Relaxed structures from a DFT study of interstitial C in AlN (P63mc)

They can include metastable forms, forms that only their symmetry keeps from distorting, and reference structures, such as a clean host or a free molecule. Many lattices were held, and may come from another functional. Learned potentials proposed many of the starting structures, and made any amorphous part.

A supercell with the defect (36 Al, 1 C and 36 N atoms, charge +4), relaxed in r2SCAN:
73
Lattice="-7.7678 -2.6908 -4.9789 7.7678 2.6908 -4.9789 4.6607 -8.0725 4.9789" pbc="T T T"
N -1.541 -0.907 -8.103
N 1.558 -0.895 -8.064
Al 0.011 -1.801 -7.499
N -1.545 -4.467 -5.578
N 1.566 -4.483 -5.571
N 4.67 -4.503 -5.576
N 0.061 -1.827 -5.596
N 3.137 -1.8 -5.574
N -3.107 -1.385 -5.639
N 4.661 0.89 -5.564
Al 1.547 -6.263 -5.02
Al 4.625 -6.285 -4.979
Al 0.034 -3.608 -4.973
Al 3.094 -3.586 -4.978
Al 1.598 -0.923 -4.972
Al 4.662 -0.893 -4.988
Al 6.227 1.786 -5.021
Al -3.102 -3.775 -4.919
Al 6.02 -3.477 -4.911
Al -1.345 -1.009 -4.853
N -4.656 -6.264 -3.089
N -1.56 -6.276 -3.073
N 1.547 -6.261 -3.124
N 4.652 -6.281 -3.063
N -3.098 -3.566 -3.096
N 0.003 -3.585 -3.088
N 3.121 -3.582 -3.085
N 6.225 -3.594 -3.091
N 1.557 -0.906 -3.086
N 4.672 -0.897 -3.072
N 7.775 -0.9 -3.087
N 7.746 -6.288 -3.04
N -1.538 -0.902 -3.046
Al 0.002 -7.18 -2.687
Al 3.088 -7.184 -2.688
Al 4.659 0.904 -2.693
Al -3.123 -7.162 -2.492
Al 6.179 -7.206 -2.466
Al -4.668 -4.479 -2.484
Al -1.53 -4.475 -2.495
Al 1.56 -4.469 -2.525
Al 4.645 -4.487 -2.493
Al 7.762 -4.48 -2.465
Al -3.104 -1.796 -2.466
Al 0.034 -1.815 -2.462
Al 3.109 -1.792 -2.508
Al 6.234 -1.775 -2.495
Al 9.327 -1.752 -2.463
C 1.554 -8.077 -0.726
N 0.357 -7.386 -0.665
N 2.748 -7.384 -0.663
N -1.618 -9.893 -0.612
N 6.188 -7.198 -0.588
N -1.535 -4.487 -0.599
N 4.647 -4.47 -0.595
N 7.752 -4.485 -0.582
N 10.861 -4.486 -0.583
N 1.555 -4.417 -0.619
N -0.001 -1.797 -0.592
N 3.109 -1.755 -0.604
Al 7.767 -6.291 -0.045
Al -0.007 -3.555 0.007
Al 3.101 -3.551 0.002
Al 6.222 -3.573 -0.007
Al 1.527 -0.919 0.007
Al -0.202 -9.083 0.128
Al 4.839 -6.164 0.067
Al 1.549 -6.047 0.123
N 1.55 -6.26 1.932
N 4.636 -6.282 1.884
N 7.74 -6.291 1.851
Al 3.103 -7.174 2.516
Al 6.204 -7.201 2.469

A supercell with the defect (36 Al, 1 C and 36 N atoms, charge +4), relaxed in HSE06:
73
Lattice="-7.7678 -2.6908 -4.9789 7.7678 2.6908 -4.9789 4.6607 -8.0725 4.9789" pbc="T T T"
N -1.541 -0.907 -8.104
N 1.558 -0.895 -8.064
Al 0.011 -1.802 -7.5
N -1.545 -4.466 -5.578
N 1.566 -4.484 -5.571
N 4.67 -4.502 -5.576
N 0.062 -1.828 -5.596
N 3.138 -1.8 -5.574
N -3.107 -1.377 -5.639
N 4.661 0.89 -5.565
Al 1.547 -6.263 -5.021
Al 4.624 -6.285 -4.98
Al 0.035 -3.608 -4.973
Al 3.093 -3.586 -4.978
Al 1.598 -0.923 -4.972
Al 4.662 -0.892 -4.988
Al 6.227 1.787 -5.023
Al -3.102 -3.781 -4.916
Al 6.015 -3.474 -4.908
Al -1.343 -1.01 -4.852
N -4.656 -6.264 -3.09
N -1.56 -6.276 -3.073
N 1.546 -6.261 -3.124
N 4.651 -6.281 -3.063
N -3.097 -3.566 -3.097
N 0.003 -3.586 -3.088
N 3.121 -3.582 -3.085
N 6.225 -3.594 -3.091
N 1.557 -0.906 -3.086
N 4.672 -0.897 -3.073
N 7.775 -0.9 -3.087
N 7.745 -6.288 -3.039
N -1.537 -0.903 -3.045
Al 0.002 -7.181 -2.688
Al 3.088 -7.184 -2.689
Al 4.659 0.904 -2.695
Al -3.123 -7.161 -2.492
Al 6.178 -7.207 -2.466
Al -4.668 -4.479 -2.484
Al -1.53 -4.476 -2.495
Al 1.56 -4.469 -2.526
Al 4.645 -4.487 -2.493
Al 7.762 -4.481 -2.466
Al -3.104 -1.796 -2.467
Al 0.035 -1.815 -2.462
Al 3.109 -1.792 -2.509
Al 6.234 -1.775 -2.496
Al 9.327 -1.751 -2.462
C 1.554 -8.077 -0.727
N 0.364 -7.39 -0.665
N 2.741 -7.388 -0.664
N -1.619 -9.894 -0.611
N 6.187 -7.198 -0.587
N -1.535 -4.487 -0.599
N 4.647 -4.47 -0.594
N 7.751 -4.486 -0.582
N 10.861 -4.486 -0.583
N 1.555 -4.417 -0.619
N 0 -1.798 -0.592
N 3.109 -1.755 -0.604
Al 7.768 -6.292 -0.047
Al -0.007 -3.555 0.007
Al 3.1 -3.551 0.001
Al 6.222 -3.572 -0.008
Al 1.527 -0.919 0.007
Al -0.204 -9.084 0.128
Al 4.845 -6.16 0.071
Al 1.549 -6.046 0.124
N 1.55 -6.259 1.933
N 4.637 -6.281 1.884
N 7.74 -6.292 1.85
Al 3.103 -7.174 2.515
Al 6.204 -7.201 2.469

A supercell with the defect (36 Al, 1 C and 36 N atoms, charge +4), relaxed in PBEsol:
73
Lattice="-7.7678 -2.6908 -4.9789 7.7678 2.6908 -4.9789 4.6607 -8.0725 4.9789" pbc="T T T"
N -1.54 -0.908 -8.096
N 1.56 -0.895 -8.066
Al 0.013 -1.803 -7.502
N -1.544 -4.464 -5.581
N 1.572 -4.485 -5.568
N 4.676 -4.508 -5.58
N 0.069 -1.833 -5.602
N 3.143 -1.801 -5.579
N -3.107 -1.388 -5.633
N 4.657 0.888 -5.557
Al 1.544 -6.264 -5.016
Al 4.621 -6.286 -4.977
Al 0.037 -3.611 -4.976
Al 3.104 -3.586 -4.981
Al 1.602 -0.927 -4.975
Al 4.667 -0.899 -4.987
Al 6.224 1.785 -5.017
Al -3.099 -3.74 -4.934
Al 6.05 -3.495 -4.927
Al -1.335 -1.013 -4.848
N -4.656 -6.263 -3.092
N -1.565 -6.274 -3.071
N 1.545 -6.26 -3.117
N 4.654 -6.28 -3.06
N -3.097 -3.56 -3.101
N 0.003 -3.584 -3.091
N 3.123 -3.58 -3.088
N 6.231 -3.598 -3.095
N 1.555 -0.907 -3.088
N 4.674 -0.901 -3.071
N 7.777 -0.902 -3.088
N 7.746 -6.288 -3.032
N -1.539 -0.902 -3.038
Al -0.001 -7.18 -2.686
Al 3.088 -7.183 -2.684
Al 4.657 0.902 -2.692
Al -3.125 -7.166 -2.497
Al 6.178 -7.208 -2.463
Al -4.663 -4.477 -2.49
Al -1.533 -4.473 -2.5
Al 1.562 -4.466 -2.529
Al 4.649 -4.484 -2.498
Al 7.763 -4.481 -2.46
Al -3.105 -1.795 -2.461
Al 0.034 -1.816 -2.46
Al 3.109 -1.792 -2.51
Al 6.237 -1.781 -2.5
Al 9.33 -1.75 -2.461
C 1.554 -8.076 -0.72
N 0.354 -7.383 -0.658
N 2.752 -7.381 -0.657
N -1.627 -9.896 -0.617
N 6.18 -7.202 -0.585
N -1.529 -4.49 -0.603
N 4.643 -4.47 -0.599
N 7.747 -4.485 -0.575
N 10.857 -4.488 -0.577
N 1.558 -4.406 -0.624
N -0.004 -1.796 -0.59
N 3.11 -1.744 -0.607
Al 7.758 -6.293 -0.042
Al -0.007 -3.555 0.005
Al 6.214 -3.572 -0.006
Al 3.105 -3.54 -0.002
Al 1.526 -0.918 0.005
Al -0.211 -9.088 0.133
Al 4.809 -6.176 0.054
Al 1.551 -6.035 0.128
N 1.55 -6.26 1.939
N 4.629 -6.284 1.88
N 7.736 -6.293 1.858
Al 3.1 -7.174 2.52
Al 6.197 -7.201 2.464

A supercell with the defect (36 Al, 1 C and 36 N atoms, charge +4), relaxed in RPBE:
73
Lattice="-7.7678 -2.6908 -4.9789 7.7678 2.6908 -4.9789 4.6607 -8.0725 4.9789" pbc="T T T"
N -1.54 -0.908 -8.096
N 1.56 -0.895 -8.066
Al 0.013 -1.803 -7.503
N -1.545 -4.463 -5.582
N 1.573 -4.484 -5.568
N 4.679 -4.509 -5.581
N 0.067 -1.832 -5.602
N 3.143 -1.801 -5.579
N -3.107 -1.394 -5.63
N 4.656 0.887 -5.556
Al 1.544 -6.263 -5.017
Al 4.622 -6.286 -4.977
Al 0.037 -3.611 -4.976
Al 3.106 -3.586 -4.981
Al 1.602 -0.927 -4.975
Al 4.669 -0.901 -4.987
Al 6.224 1.785 -5.018
Al -3.098 -3.735 -4.936
Al -1.334 -1.013 -4.845
N -4.655 -6.263 -3.092
N -1.565 -6.275 -3.07
N 1.545 -6.259 -3.117
N 4.653 -6.28 -3.059
N -3.096 -3.558 -3.102
N 0.003 -3.584 -3.091
N 3.124 -3.58 -3.088
N 6.232 -3.599 -3.097
N 1.555 -0.908 -3.088
N 4.675 -0.901 -3.07
N 7.778 -0.903 -3.088
N 7.745 -6.288 -3.029
N -1.539 -0.902 -3.036
Al -0.002 -7.18 -2.689
Al 3.088 -7.183 -2.687
Al 4.656 0.902 -2.695
Al -3.125 -7.167 -2.498
Al 6.177 -7.209 -2.463
Al -4.662 -4.476 -2.491
Al -1.533 -4.473 -2.501
Al 1.562 -4.466 -2.53
Al 4.649 -4.484 -2.499
Al 7.762 -4.481 -2.46
Al -3.105 -1.796 -2.46
Al 0.034 -1.816 -2.46
Al 3.109 -1.791 -2.511
Al 6.237 -1.781 -2.501
Al 9.33 -1.749 -2.461
C 1.554 -8.075 -0.717
N 0.347 -7.378 -0.654
N 2.759 -7.377 -0.653
N -1.626 -9.895 -0.618
N 6.177 -7.203 -0.585
N -1.527 -4.492 -0.604
N 4.641 -4.471 -0.6
N 7.747 -4.485 -0.575
N 10.857 -4.488 -0.576
N 1.559 -4.407 -0.625
N -0.003 -1.797 -0.589
N 3.111 -1.741 -0.608
Al 7.756 -6.294 -0.043
Al -1.712 -6.189 0.05
Al -0.006 -3.556 0.005
Al 6.212 -3.572 -0.006
Al 3.106 -3.538 -0.002
Al 1.526 -0.918 0.005
Al -0.212 -9.088 0.136
Al 4.803 -6.179 0.052
Al 1.551 -6.033 0.131
N 1.549 -6.259 1.941
N 4.627 -6.285 1.879
N 7.735 -6.293 1.858
Al 3.1 -7.174 2.521
Al 6.196 -7.201 2.462
